Relaxed crystal structures

NaTaO3 (R-3c), relaxed in HSE06:
{"group": "R-3c", "cell": {"a": 5.492, "c": 13.588}, "sites": [["Na", "6a", 0, 0, 0.25], ["Ta", "6b", 0, 0, 0], ["O", "18e", 0.4392, 0, 0.25]]}

LiNbO3 (R-3c), relaxed in HSE06:
{"group": "R-3c", "cell": {"a": 5.167, "c": 13.648}, "sites": [["Li", "6a", 0, 0, 0.25], ["Nb", "6b", 0, 0, 0], ["O", "18e", 0.3805, 0, 0.25]]}

SrTiO3 (R-3c), relaxed in HSE06:
{"group": "R-3c", "cell": {"a": 5.508, "c": 13.48}, "sites": [["Sr", "6a", 0, 0, 0.25], ["Ti", "6b", 0, 0, 0], ["O", "18e", 0.4835, 0, 0.25]]}

SrTiO3 (R-3c), relaxed in HSEsol:
{"group": "R-3c", "cell": {"a": 5.466, "c": 13.369}, "sites": [["Sr", "6a", 0, 0, 0.25], ["Ti", "6b", 0, 0, 0], ["O", "18e", 0.4808, 0, 0.25]]}

CuNbO3 (R-3c), relaxed in HSE06:
{"group": "R-3c", "cell": {"a": 5.203, "c": 14.043}, "sites": [["Cu", "6a", 0, 0, 0.25], ["Nb", "6b", 0, 0, 0], ["O", "18e", 0.3899, 0, 0.25]]}

CoBO3 (R-3c), relaxed in HSE06:
{"group": "R-3c", "cell": {"a": 4.437, "c": 13.625}, "sites": [["B", "6a", 0, 0, 0.25], ["Co", "6b", 0, 0, 0], ["O", "18e", 0.3089, 0, 0.25]]}

CaTiO3 (R-3c), relaxed in HSE06:
{"group": "R-3c", "cell": {"a": 5.411, "c": 13.169}, "sites": [["Ca", "6a", 0, 0, 0.25], ["Ti", "6b", 0, 0, 0], ["O", "18e", 0.433, 0, 0.25]]}

LaCoO3 (R-3c), relaxed in HSE06:
{"group": "R-3c", "cell": {"a": 5.395, "c": 12.949}, "sites": [["La", "6a", 0, 0, 0.25], ["Co", "6b", 0, 0, 0], ["O", "18e", 0.447, 0, 0.25]]}
